Relaxed structures from a DFT study of a Si vacancy near the interface of SiO2 on Si0.75Ge0.25(001) strained to Si

They can include metastable forms and reference structures, such as a clean host or a free molecule. Learned potentials proposed many of the starting structures, and made any amorphous part.

A periodic cell (Ge20H6O69Si112, charge +2), relaxed in r2SCAN:
207
Lattice="10.8886 0 0 0 10.8886 0 0.5327 0.1803 30.2467" pbc="T T T"
O 2.826 8.156 0.201
O 8.361 2.678 0.261
Si 4.287 4.184 0.638
H 2.801 1.383 0.663
Si 7.207 1.584 0.697
Si 1.609 7.192 0.747
Si 7.593 7.343 0.696
Si 9.557 3.678 0.789
Si 3.965 9.218 0.76
Si 9.199 9.169 0.775
Si 1.502 0.835 1.109
Si 2.774 5.458 1.934
Si 8.422 5.463 1.922
Si 5.705 8.097 1.904
Si 5.593 2.737 1.986
Si 0.174 2.493 2.144
Si 8.218 10.87 2.062
Si 0.071 8.455 2.239
Si 2.814 10.325 2.575
Si 4.268 6.775 3.234
Si 4.218 1.282 3.323
Si 1.52 4.018 3.33
Si 6.999 4.1 3.294
Si 9.623 1.232 3.441
Si 9.713 6.797 3.373
Si 6.874 9.501 3.394
Si 3.011 8.436 4.412
Ge 0.103 10.459 4.463
Si 2.894 2.664 4.701
Si 8.353 2.75 4.725
Ge 0.183 5.416 4.747
Ge 5.552 5.382 4.709
Si 8.276 8.112 4.724
Ge 5.602 10.909 4.807
Ge 1.478 1.175 5.94
Ge 1.606 6.979 5.933
Si 4.197 4.034 6.114
Si 9.701 4.045 6.131
Ge 6.933 6.761 6.129
Si 9.622 9.424 6.119
Si 4.236 9.504 6.115
Ge 6.999 1.427 6.153
Si 0.154 2.612 7.435
Si 2.883 5.497 7.421
Si 5.573 2.738 7.53
Si 8.333 5.387 7.509
Si 0.155 8.138 7.472
Si 5.566 8.144 7.517
Si 2.854 10.826 7.48
Si 8.345 10.87 7.502
Si 1.533 4.045 8.749
Si 4.182 1.364 8.811
Si 9.687 6.772 8.823
Si 6.946 9.514 8.835
Si 9.669 1.346 8.877
Si 6.967 4.061 8.882
Si 4.205 6.807 8.875
Si 1.495 9.488 8.85
Si 2.894 2.746 10.211
Ge 11.03 5.352 10.206
Si 8.328 8.144 10.187
Ge 5.535 10.879 10.231
Si 8.319 2.713 10.277
Ge 5.586 5.424 10.272
Si 2.855 8.17 10.262
Ge 11.023 10.843 10.276
Ge 1.55 1.377 11.634
Ge 1.515 6.753 11.638
Si 9.612 9.463 11.616
Ge 6.888 1.394 11.67
Si 9.673 4.049 11.666
Si 4.225 4.057 11.659
Ge 6.992 6.828 11.661
Si 4.172 9.547 11.652
Si 11.056 2.708 13.035
Si 10.948 8.084 12.99
Si 5.568 8.223 12.991
Si 8.228 10.802 12.972
Si 5.54 2.77 13.146
Si 2.92 5.412 13.058
Si 8.352 5.423 13.074
Si 2.872 10.904 13.112
Si 9.604 1.287 14.221
Si 1.43 9.43 14.291
Si 1.561 4.049 14.401
Si 4.266 6.878 14.361
Si 6.883 9.518 14.426
Si 6.979 4.137 14.479
Si 9.649 6.797 14.487
Si 4.186 1.414 14.551
Si 10.891 10.746 15.573
Si 8.381 2.65 15.684
Si 2.815 8.164 15.701
Ge 11.096 5.409 15.811
Ge 5.777 5.742 15.843
Si 8.263 8.202 15.812
Ge 5.583 10.918 15.906
Si 3.02 2.964 15.961
O 1.044 0.898 16.29
Si 10.068 3.626 16.974
Si 4.211 4.602 17.096
Si 1.813 6.581 17.127
Si 3.962 9.62 17.103
Si 9.415 9.751 17.097
Si 7.303 1.175 17.154
O 2.302 2.613 17.445
Si 0.787 2 17.459
Ge 6.935 7.183 17.53
O 3.028 5.61 17.639
O 8.37 10.91 17.631
H 3.01 10.555 17.763
H 9.606 4.008 18.318
O 6.822 2.04 18.444
O 5.037 3.997 18.353
O 1.1 7.222 18.435
O 10.001 8.973 18.407
Si 5.341 8.594 18.651
O 11.148 1.211 18.764
Si 6.334 3.427 19.132
O 7.557 4.501 19.172
O 9.592 6.439 19.208
Si 10.637 7.69 19.187
Si 8.019 6.047 19.436
O 5.943 9.892 19.472
O 4.765 7.56 19.788
Si 10.916 1.272 20.372
O 5.861 3.134 20.625
O 11.047 8.175 20.666
O 9.34 1.243 20.793
O 0.705 2.648 20.836
O 4.649 0.83 21.023
O 7.757 6.36 21.015
Si 5.648 10.455 20.98
O 0.701 10.811 20.976
O 3.275 3.027 21.247
Si 4.566 7.71 21.404
Si 4.72 2.381 21.488
O 1.588 5.016 21.602
Si 10.93 9.477 21.626
O 7.043 10.951 21.599
O 3.037 7.318 21.741
Si 1.785 3.397 21.771
O 4.944 9.24 21.795
Si 8.598 0.297 21.901
O 9.349 9.751 21.871
O 5.528 6.718 22.23
Si 2.312 6.114 22.546
Si 7.021 6.154 22.462
O 6.988 4.593 22.907
O 5.219 2.56 23.019
O 0.77 9.195 23.027
O 1.486 2.864 23.263
O 3.456 5.278 23.333
O 8.737 0.959 23.364
O 1.302 6.715 23.649
O 7.7 7.003 23.666
Si 6.2 3.538 23.865
H 1.919 3.262 24.025
Si 0.649 8.088 24.196
O 10.007 7.799 24.552
O 7.206 2.608 24.721
Si 8.078 1.247 24.806
O 5.313 4.399 24.916
Si 3.893 5.158 24.872
Si 8.57 7.277 25.007
O 7.153 10.862 25.246
O 2.711 4.269 25.541
O 1.383 8.63 25.512
O 3.992 6.611 25.553
O 8.721 5.88 25.84
O 9.281 1.476 25.87
O 5.412 8.822 25.891
O 7.935 8.426 25.978
H 2.865 10.633 26.001
Si 6.816 9.586 26.189
O 0.65 2.896 26.395
Si 4.508 7.691 26.635
Si 2.172 9.497 26.617
Si 1.947 3.734 26.852
Si 10.121 2.323 26.953
O 9.274 3.659 27.341
Si 8.91 5.242 27.313
O 3.253 8.473 27.3
O 2.945 2.724 27.621
O 5.208 4.169 27.701
O 1.133 10.06 27.728
O 6.692 10.173 27.714
O 1.614 5.022 27.791
O 5.341 6.865 27.768
O 5.158 1.488 28.118
O 7.521 5.401 28.114
O 10.087 6.085 28.089
O 10.458 1.31 28.194
Si 4.389 2.896 28.303
Si 5.938 5.478 28.347
Si 6.013 0.281 28.786
Si 11.183 10.882 28.822
Si 0.55 5.618 28.851
H 7.804 7.344 29.511
O 10.099 9.87 29.502
O 7.204 0.995 29.619
O 1.224 6.816 29.74
O 11.019 4.384 29.814
O 5.025 10.332 29.78
O 4.125 3.297 29.858
O 1.283 0.418 30.042
O 5.688 5.416 29.965

A periodic cell (Ge20H6O69Si112, charge -2), relaxed in r2SCAN:
207
Lattice="10.8886 0 0 0 10.8886 0 0.5327 0.1803 30.2467" pbc="T T T"
O 2.91 7.921 0.034
O 8.354 2.621 0.287
Si 1.667 6.965 0.575
H 2.794 1.112 0.681
Si 4.34 4.063 0.717
Si 7.235 1.506 0.809
Si 9.557 3.634 0.806
Si 7.573 7.346 0.75
Si 3.767 9.115 0.837
Si 9.248 9.096 0.767
Si 1.455 0.75 1.176
Si 2.833 5.387 1.931
Si 8.476 5.475 1.937
Si 0.249 8.246 1.919
Si 5.672 8.154 1.935
Si 5.633 2.677 2.093
Si 8.35 10.826 2.12
Si 0.223 2.518 2.17
Si 1.978 9.808 2.622
Si 4.073 1.252 3.24
Si 4.298 6.75 3.247
Si 7.047 4.125 3.32
Si 9.819 6.852 3.334
Si 1.556 4.038 3.386
Si 6.892 9.536 3.417
Si 9.699 1.262 3.533
Ge 2.946 8.337 4.481
Ge 0.341 10.712 4.631
Ge 5.537 0.083 4.738
Si 2.971 2.72 4.715
Si 8.378 2.777 4.728
Ge 5.615 5.42 4.716
Si 8.383 8.206 4.69
Ge 0.224 5.47 4.769
Si 1.601 6.948 6.026
Ge 1.527 1.376 6.089
Ge 6.991 1.437 6.127
Si 4.234 4.101 6.133
Si 9.71 4.097 6.143
Ge 7.006 6.855 6.104
Si 4.236 9.558 6.124
Si 9.731 9.55 6.098
Si 2.905 5.55 7.44
Si 0.182 2.749 7.506
Si 5.604 2.783 7.517
Si 8.35 5.453 7.496
Si 0.188 8.186 7.451
Si 5.609 8.226 7.491
Si 2.885 10.909 7.494
Si 8.373 10.913 7.479
Si 4.227 1.414 8.834
Si 1.563 4.134 8.811
Si 9.713 6.835 8.825
Si 1.532 9.536 8.845
Si 6.986 9.576 8.842
Si 9.686 1.404 8.874
Si 6.995 4.108 8.874
Si 4.247 6.874 8.866
Si 2.923 2.796 10.21
Ge 11.051 5.438 10.224
Si 2.894 8.234 10.248
Si 8.351 8.2 10.173
Ge 5.569 10.934 10.226
Si 8.345 2.769 10.264
Ge 5.605 5.467 10.25
Ge 11.041 10.885 10.251
Ge 1.575 1.414 11.626
Ge 1.549 6.822 11.647
Ge 7.015 6.87 11.647
Si 9.639 9.507 11.614
Ge 6.924 1.44 11.675
Si 4.25 4.103 11.662
Si 9.7 4.1 11.666
Si 4.206 9.605 11.653
Si 11.078 2.748 13.012
Si 2.943 5.458 13.047
Si 10.969 8.139 12.986
Si 5.591 8.265 12.967
Si 8.261 10.848 12.963
Si 5.559 2.808 13.135
Si 8.367 5.466 13.056
Si 2.893 10.947 13.1
Si 9.646 1.319 14.222
Si 4.297 6.919 14.348
Si 1.449 9.476 14.287
Si 1.586 4.079 14.39
Si 6.907 9.553 14.407
Si 7.004 4.166 14.465
Si 9.668 6.833 14.473
Si 4.202 1.453 14.55
Si 10.914 10.775 15.569
Si 8.397 2.678 15.664
Si 2.826 8.191 15.674
Ge 11.113 5.438 15.787
Ge 5.787 5.756 15.823
Si 8.278 8.233 15.797
Ge 5.603 10.943 15.886
Si 3.027 2.99 15.956
O 1.068 0.89 16.347
Si 10.082 3.656 16.954
Si 7.323 1.195 17.124
Si 4.223 4.626 17.071
Si 1.831 6.603 17.095
Si 3.976 9.637 17.076
Si 9.425 9.777 17.069
Si 0.792 2.035 17.458
O 2.304 2.65 17.461
Ge 6.939 7.201 17.506
O 3.049 5.642 17.639
O 8.389 10.936 17.64
H 3.051 10.566 17.786
H 9.631 4.038 18.305
O 6.837 2.058 18.43
O 5.037 4.024 18.355
O 1.112 7.234 18.419
O 10.009 9 18.403
Si 5.332 8.584 18.612
O 11.145 1.266 18.788
Si 6.34 3.443 19.102
O 7.562 4.515 19.19
O 9.597 6.458 19.211
Si 10.646 7.706 19.151
Si 8.013 6.075 19.408
O 5.917 9.882 19.466
O 4.739 7.566 19.775
Si 10.893 1.29 20.381
O 5.863 3.121 20.6
O 11.071 8.178 20.642
O 9.319 1.25 20.823
O 0.671 2.658 20.889
O 4.62 0.827 21.024
O 7.761 6.377 21.006
Si 5.614 10.444 20.958
O 0.675 10.823 20.984
O 3.265 3.042 21.201
Si 4.553 7.7 21.384
Si 4.71 2.39 21.452
O 1.574 5.011 21.649
Si 10.911 9.468 21.599
O 7.01 10.942 21.574
Si 1.791 3.392 21.782
O 3.03 7.303 21.757
O 4.917 9.233 21.791
O 9.318 9.717 21.802
Si 8.565 0.26 21.882
O 5.517 6.702 22.205
Si 7.02 6.16 22.442
Si 2.304 6.115 22.584
O 7.001 4.593 22.889
O 5.189 2.589 22.988
O 0.722 9.197 23.019
O 1.556 2.82 23.268
O 8.675 0.838 23.377
O 3.44 5.277 23.374
O 7.677 7.025 23.647
O 1.283 6.736 23.664
Si 6.202 3.534 23.838
H 2.017 3.193 24.03
Si 0.618 8.109 24.21
O 9.975 7.811 24.555
O 7.183 2.555 24.663
Si 8.003 1.163 24.81
O 5.345 4.404 24.899
Si 3.882 5.081 24.91
Si 8.532 7.282 25.01
O 7.04 10.823 25.289
O 2.765 4.056 25.493
O 1.359 8.673 25.504
O 3.91 6.509 25.637
O 9.225 1.378 25.834
O 8.677 5.866 25.789
O 5.368 8.723 25.945
O 7.898 8.424 25.982
H 2.898 10.588 26.07
O 0.674 2.653 26.276
Si 6.742 9.544 26.268
Si 4.458 7.601 26.709
Si 2.15 9.478 26.672
Si 1.937 3.522 26.786
Si 10.107 2.229 26.886
O 9.311 3.617 27.169
Si 8.887 5.182 27.253
O 3.191 8.399 27.32
O 2.929 2.59 27.642
O 1.48 4.826 27.6
O 5.136 4.084 27.704
O 1.105 10.062 27.744
O 5.312 6.765 27.801
O 6.62 10.111 27.783
O 7.482 5.274 28.022
O 10.062 6.013 28.015
O 10.375 1.261 28.149
O 5.159 1.415 28.176
Si 4.359 2.803 28.373
Si 5.914 5.363 28.373
Si 0.521 5.451 28.749
Si 5.949 0.196 28.926
Si 11.117 10.871 28.85
O 1.38 6.579 29.495
O 10.023 9.844 29.457
H 7.789 7.3 29.562
O 7.153 0.889 29.747
O 10.941 4.257 29.717
O 4.906 10.263 29.849
O 4.105 3.221 29.906
O 1.168 0.501 30.036
O 5.732 5.274 29.974

A periodic cell (Ge20H6O69Si112, charge -2), relaxed in r2SCAN:
207
Lattice="10.8886 0 0 0 10.8886 0 0.5327 0.1803 30.2467" pbc="T T T"
O 2.887 7.95 0.018
O 8.38 2.633 0.231
Si 1.665 6.965 0.55
Si 4.335 4.056 0.725
Si 7.558 7.36 0.703
Si 9.259 9.109 0.744
Si 7.278 1.513 0.769
Si 9.551 3.665 0.794
Si 3.748 9.129 0.835
Si 0.606 0.368 1.373
Si 2.833 5.397 1.919
Si 8.466 5.504 1.901
Si 0.219 8.186 1.916
Si 5.665 8.168 1.903
Si 5.776 2.8 2.056
Si 8.394 10.841 2.084
Si 0.188 2.56 2.152
H 3.555 0.687 2.452
Si 1.888 9.701 2.688
Si 4.279 6.791 3.244
Si 9.793 6.831 3.339
Si 4.364 1.512 3.404
Si 1.529 4.065 3.357
Si 7.094 4.216 3.361
Si 6.908 9.544 3.37
Si 9.657 1.324 3.519
Si 2.986 8.346 4.465
Ge 0.276 10.718 4.582
Si 2.921 2.784 4.745
Ge 5.596 5.467 4.714
Si 8.371 8.214 4.676
Ge 5.616 0.048 4.787
Si 8.367 2.838 4.761
Ge 0.211 5.463 4.763
Ge 1.629 6.989 6.007
Ge 1.509 1.35 6.061
Si 4.247 4.128 6.143
Ge 7.007 6.875 6.11
Si 4.217 9.547 6.099
Si 9.703 9.561 6.099
Ge 7.013 1.47 6.161
Si 9.718 4.119 6.173
Si 0.189 2.742 7.5
Si 5.597 2.793 7.53
Si 8.35 5.471 7.507
Si 2.916 5.55 7.464
Si 0.164 8.221 7.462
Si 5.603 8.239 7.488
Si 2.88 10.91 7.481
Si 8.376 10.921 7.499
Si 4.214 1.419 8.834
Si 1.562 4.13 8.815
Si 9.705 6.856 8.831
Si 1.523 9.551 8.849
Si 6.976 9.591 8.847
Si 9.69 1.415 8.883
Si 6.994 4.122 8.88
Si 4.251 6.887 8.874
Si 2.915 2.797 10.218
Ge 11.042 5.442 10.218
Si 2.888 8.241 10.246
Si 8.346 8.217 10.177
Ge 5.555 10.943 10.231
Si 8.341 2.781 10.265
Ge 5.606 5.479 10.26
Ge 11.039 10.896 10.261
Ge 1.571 1.421 11.64
Ge 1.548 6.824 11.644
Si 9.634 9.515 11.62
Ge 6.922 1.448 11.676
Si 4.248 4.105 11.664
Si 9.695 4.107 11.669
Ge 7.017 6.881 11.656
Si 4.196 9.609 11.659
Si 11.07 2.755 13.016
Si 2.938 5.459 13.045
Si 10.964 8.138 12.982
Si 5.582 8.27 12.969
Si 8.255 10.852 12.965
Si 5.554 2.81 13.135
Si 8.363 5.469 13.06
Si 2.886 10.947 13.106
Si 9.637 1.322 14.224
Si 4.29 6.921 14.348
Si 1.442 9.474 14.29
Si 1.582 4.081 14.391
Si 6.902 9.556 14.408
Si 7 4.167 14.466
Si 9.663 6.837 14.474
Si 4.196 1.455 14.55
Si 10.902 10.772 15.566
Si 8.39 2.679 15.666
Si 2.822 8.191 15.677
Ge 11.107 5.438 15.786
Ge 5.778 5.755 15.822
Si 8.271 8.234 15.795
Ge 5.594 10.944 15.887
Si 3.02 2.989 15.956
O 1.058 0.887 16.344
Si 10.077 3.655 16.956
Si 7.314 1.195 17.123
Si 4.216 4.625 17.073
Si 1.826 6.601 17.092
Si 3.973 9.635 17.084
Si 9.416 9.777 17.071
Si 0.784 2.03 17.456
O 2.297 2.645 17.46
Ge 6.933 7.198 17.505
O 3.042 5.64 17.64
O 8.379 10.936 17.641
H 3.046 10.561 17.796
H 9.631 4.036 18.309
O 6.828 2.056 18.431
O 5.029 4.023 18.359
O 1.106 7.235 18.414
O 9.998 8.997 18.405
Si 5.332 8.579 18.618
O 11.136 1.257 18.786
Si 6.332 3.439 19.105
Si 10.637 7.7 19.145
O 7.554 4.511 19.195
O 9.59 6.451 19.203
Si 8.007 6.072 19.406
O 5.924 9.87 19.479
O 4.739 7.558 19.779
Si 10.889 1.272 20.379
O 5.859 3.114 20.603
O 11.062 8.162 20.639
O 9.317 1.234 20.831
O 0.67 2.637 20.892
O 4.629 0.811 21.038
O 7.764 6.377 21.007
Si 5.621 10.428 20.971
O 0.672 10.804 20.98
O 3.267 3.011 21.218
Si 4.555 7.685 21.388
Si 4.718 2.374 21.463
O 1.585 4.987 21.631
Si 10.909 9.45 21.597
O 7.013 10.927 21.598
Si 1.79 3.37 21.784
O 3.034 7.284 21.763
O 4.92 9.216 21.802
O 9.318 9.702 21.814
Si 8.569 0.246 21.896
O 5.518 6.684 22.209
Si 7.026 6.155 22.444
Si 2.307 6.087 22.575
O 7.017 4.587 22.891
O 5.206 2.58 22.996
O 0.722 9.17 23.013
O 1.54 2.813 23.273
O 8.69 0.825 23.393
O 3.437 5.247 23.373
O 1.269 6.697 23.644
O 7.676 7.025 23.651
Si 6.221 3.527 23.841
H 2.014 3.172 24.032
Si 0.62 8.073 24.196
O 9.981 7.785 24.567
O 7.204 2.554 24.67
Si 8.017 1.157 24.823
O 5.363 4.401 24.901
Si 3.895 5.066 24.907
Si 8.53 7.275 25.016
O 7.048 10.825 25.307
O 2.796 4.036 25.512
O 1.39 8.622 25.479
O 3.918 6.504 25.616
O 8.65 5.856 25.799
O 9.233 1.365 25.859
O 5.387 8.711 25.928
O 7.912 8.426 25.991
H 2.939 10.55 25.983
O 0.68 2.664 26.251
Si 6.749 9.539 26.275
Si 2.185 9.461 26.614
Si 4.473 7.591 26.687
Si 1.931 3.534 26.791
Si 10.129 2.231 26.888
O 9.327 3.613 27.177
Si 8.87 5.169 27.258
O 3.215 8.398 27.303
O 1.448 4.855 27.564
O 2.876 2.609 27.706
O 5.08 4.069 27.734
O 1.132 10.078 27.657
O 5.322 6.75 27.778
O 6.6 10.097 27.796
O 7.458 5.217 28.024
O 10.029 6.023 28.023
O 5.126 1.399 28.138
O 10.443 1.281 28.157
Si 4.326 2.776 28.406
Si 5.891 5.343 28.366
Si 0.509 5.478 28.73
Si 11.213 10.88 28.81
Si 5.924 0.205 28.918
O 1.381 6.611 29.457
H 7.725 7.27 29.534
O 10.119 9.873 29.455
O 7.124 0.926 29.727
O 10.961 4.296 29.724
O 1.372 0.476 29.949
O 4.874 10.311 29.867
O 4.143 3.115 29.976
O 5.684 5.276 29.963

A periodic cell (Ge20H6O69Si112, charge -2), relaxed in r2SCAN:
207
Lattice="10.8886 0 0 0 10.8886 0 0.5327 0.1803 30.2467" pbc="T T T"
O 8.377 2.627 0.34
Si 1.685 6.882 0.528
Si 3.71 9.084 0.514
H 2.661 1.562 0.67
Si 4.332 4.118 0.672
Si 9.112 9.06 0.694
Si 7.248 1.504 0.827
Si 7.4 7.358 0.758
Si 9.587 3.635 0.855
Si 1.59 10.089 1.138
Si 0.196 8.266 1.744
Si 2.14 1.217 2.014
Si 2.804 5.383 1.975
Si 8.462 5.542 1.953
Si 5.49 8.217 1.952
Si 5.667 2.793 2.052
Si 8.334 10.819 2.133
Si 0.213 2.579 2.361
Si 4.174 6.813 3.34
Si 4.06 1.61 3.38
Si 7.057 4.184 3.36
Si 9.764 7.01 3.352
Si 6.771 9.61 3.388
Si 1.447 4.196 3.504
Si 9.686 1.215 3.602
Si 2.74 8.368 4.446
Ge 5.371 0.089 4.739
Si 8.335 2.767 4.745
Ge 5.583 5.477 4.727
Si 8.28 8.322 4.711
Ge 0.349 10.637 4.68
Ge 0.105 5.614 4.833
Si 2.844 2.918 4.893
Ge 1.426 1.408 6.135
Ge 6.864 1.475 6.118
Ge 6.948 6.922 6.125
Ge 1.58 7.034 6.105
Si 4.052 9.512 6.073
Si 9.629 4.146 6.157
Si 4.214 4.22 6.233
Si 9.64 9.643 6.152
Si 2.816 0.046 7.503
Si 8.251 0.077 7.508
Si 10.997 2.815 7.538
Si 8.281 5.504 7.517
Si 2.845 5.593 7.55
Si 5.513 8.29 7.486
Si 10.974 8.266 7.512
Si 5.541 2.826 7.561
Si 4.16 1.433 8.851
Si 9.599 1.46 8.887
Si 1.503 4.155 8.871
Si 6.939 4.154 8.906
Si 4.196 6.94 8.914
Si 9.651 6.868 8.859
Si 1.455 9.596 8.883
Si 6.898 9.607 8.868
Si 2.863 2.808 10.246
Si 8.284 8.235 10.195
Ge 5.502 0.079 10.256
Si 8.286 2.818 10.297
Ge 5.55 5.512 10.282
Ge 10.994 5.474 10.26
Si 2.83 8.288 10.279
Ge 10.964 10.944 10.274
Si 9.581 9.541 11.632
Ge 1.514 1.442 11.664
Ge 6.869 1.473 11.694
Si 4.197 4.13 11.682
Si 9.65 4.133 11.7
Ge 1.499 6.858 11.669
Ge 6.966 6.902 11.679
Si 4.147 9.642 11.688
Si 11.028 2.781 13.045
Si 10.92 8.171 13.004
Si 5.539 8.296 12.99
Si 8.206 10.88 12.981
Si 2.837 0.085 13.134
Si 2.894 5.489 13.067
Si 8.319 5.497 13.084
Si 5.511 2.837 13.156
Si 9.598 1.34 14.241
Si 1.411 9.488 14.312
Si 1.546 4.107 14.413
Si 4.258 6.941 14.368
Si 6.863 9.579 14.425
Si 6.964 4.186 14.486
Si 9.634 6.857 14.491
Si 4.16 1.475 14.57
Si 10.88 10.796 15.576
Si 8.359 2.699 15.688
Si 2.801 8.215 15.701
Ge 11.075 5.461 15.813
Ge 5.751 5.775 15.838
Si 8.254 8.264 15.801
Ge 5.56 10.962 15.908
Si 2.999 3.016 15.967
O 1.054 0.923 16.313
Si 10.056 3.664 16.976
Si 7.286 1.206 17.135
Si 4.193 4.645 17.09
Si 1.808 6.62 17.104
Si 3.957 9.648 17.123
Si 9.399 9.802 17.085
Si 0.775 2.042 17.447
O 2.282 2.663 17.473
Ge 6.929 7.21 17.498
O 3.019 5.659 17.66
O 8.355 10.953 17.654
H 3.034 10.567 17.848
H 9.63 4.021 18.342
O 6.79 2.055 18.445
O 4.999 4.033 18.376
O 1.097 7.265 18.423
O 9.973 9.011 18.417
Si 5.354 8.588 18.629
O 11.141 1.227 18.757
Si 6.308 3.447 19.108
Si 10.618 7.71 19.143
O 7.536 4.513 19.167
O 9.584 6.45 19.179
Si 8.001 6.068 19.385
O 5.976 9.863 19.492
O 4.794 7.553 19.796
Si 10.906 1.263 20.349
O 5.855 3.129 20.614
O 11.035 8.155 20.643
O 9.333 1.24 20.791
O 0.698 2.63 20.841
O 4.654 0.794 21.022
O 7.777 6.349 20.992
Si 5.665 10.426 20.981
O 0.68 10.798 20.969
O 3.283 2.965 21.258
Si 4.61 7.682 21.403
Si 4.743 2.348 21.474
O 1.649 4.988 21.536
Si 10.906 9.451 21.592
O 7.037 10.965 21.621
Si 1.797 3.372 21.749
O 3.079 7.298 21.756
O 4.983 9.21 21.821
O 9.322 9.724 21.823
Si 8.6 0.281 21.888
O 5.56 6.675 22.234
Si 7.063 6.114 22.436
Si 2.341 6.075 22.515
O 7.046 4.545 22.877
O 5.259 2.52 23.002
O 0.723 9.157 23.001
O 1.472 2.883 23.248
O 3.461 5.243 23.335
O 8.778 0.909 23.36
O 1.255 6.65 23.553
O 7.76 6.956 23.634
Si 6.257 3.49 23.84
H 1.958 3.24 24.002
Si 0.661 8.027 24.152
O 10.044 7.744 24.606
O 7.248 2.54 24.697
Si 8.086 1.15 24.8
O 5.375 4.372 24.869
Si 3.921 5.067 24.869
Si 8.591 7.203 25.01
O 7.133 10.766 25.165
O 1.53 8.538 25.383
O 2.789 4.067 25.467
O 3.989 6.508 25.576
O 8.712 5.783 25.796
O 9.271 1.297 25.89
O 5.414 8.763 25.919
O 7.935 8.354 25.954
H 2.838 10.572 26.12
O 0.736 2.581 26.235
Si 6.83 9.528 26.19
Si 2.155 9.372 26.618
Si 1.99 3.465 26.746
Si 4.527 7.603 26.652
Si 10.201 2.143 26.912
O 9.392 3.53 27.207
Si 8.931 5.093 27.258
O 3.249 8.361 27.291
O 3.018 2.547 27.573
O 5.174 4.12 27.638
O 1.494 4.722 27.602
O 0.956 9.801 27.603
O 5.428 6.784 27.719
O 6.806 10.182 27.673
O 7.534 5.193 28.044
O 10.093 5.938 28.021
O 5.28 1.454 28.1
O 10.582 1.192 28.175
Si 4.439 2.818 28.301
Si 5.96 5.377 28.334
Si 0.545 5.36 28.743
Si 6.058 0.204 28.805
Si 11.154 10.664 28.798
O 9.892 9.842 29.396
O 1.414 6.494 29.454
H 7.634 7.283 29.571
O 4.987 10.144 29.56
O 7.164 0.882 29.765
O 4.182 3.25 29.829
O 10.976 4.201 29.757
O 5.704 5.34 29.929
O 1.374 10.846 29.959
O 3.535 7.878 30.165
